Tetragonal YLu5Al2N2 from first principles

YLu5Al2N2 was modelled from Y3AlN (Pm-3m; itself a constructed crystal) by replacing 83.3% of the Y by Lu in an ordered pattern.

Structure relaxed by r2SCAN in the program VASP. Relaxed separately: PBEsol (GPAW) and the machine-learned potential MACE-MPA-0.

Computing times, on virtual CPUs of a shared Intel Xeon server
Method | k-points | One run
r2SCAN (VASP) | 6×6×6 | not given
PBEsol (GPAW) | 6×6×6 | 4.4 min on 8 CPUs
MACE-MPA-0 | n/a | under 1 s on 1 CPU
One run is the wall time to compute the 10-atom cell from scratch, at fixed geometry with those k-points, plus any analysis of its bands, orbitals and charges, which differs between methods.

Optical values are for the mean permittivity over polarisations, from direct transitions, broadened by 0.1 eV or more, and lack excitons, local fields and phonons. They have a k-mesh of their own (8×8×8), which can leave them a few per cent off. Free electrons have Gaussian fillings of 0.2 eV here, and an assumed damping of 0.1 eV. In tests on known metals, the reflectance of orange or red light was typically 5 points off, but up to 30 in coloured ones such as copper and gold. In tests on known crystals, the index and extinction at 193 nm were typically 0.1 off, and at times 0.6. The density of states is a broadened average over interpolated bands, and can be 20% or more from the value at the Fermi level itself.

The crystal is tetragonal (I4/mmm). Its primitive cell in POSCAR format:
YLu5Al2N2
1.0
4.6279 0 4.6838
0 4.6279 4.6838
0 -4.6279 4.6838
N Al Lu Y
2 2 5 1
Direct
0.5 0.2451 0.7451
0.5 0.7549 0.2549
0 0 0
0 0.5 0.5
0 0.5 0
0 0 0.5
0.5 0 0
0.5 0.5 0.5
0.5 0 0.5
0.5 0.5 0

Formation energy (eV/atom): r2SCAN gives −1.073, PBEsol gives −0.993, MACE-MPA-0 gives −0.985
Volume per atom (Å³): r2SCAN gives 20.06, PBEsol gives 19.52, MACE-MPA-0 gives 20.30
Reflectance at 589 nm (%): r2SCAN gives 53.7, PBEsol gives 57.6
Refractive index at 589 nm: r2SCAN gives 3.86, PBEsol gives 4.37
Extinction coefficient at 193 nm: r2SCAN gives 1.59, PBEsol gives 1.72
Bulk modulus (GPa): MACE-MPA-0 gives 94
Density of states within 0.4 eV of E_F (states/eV per atom): r2SCAN gives 0.37, PBEsol gives 0.37

It has no band gap in r2SCAN, and the states at the Fermi level are mainly Lu d and Y d.

At 0 K, MACE-MPA-0 finds no imaginary vibration in a supercell of 80 atoms.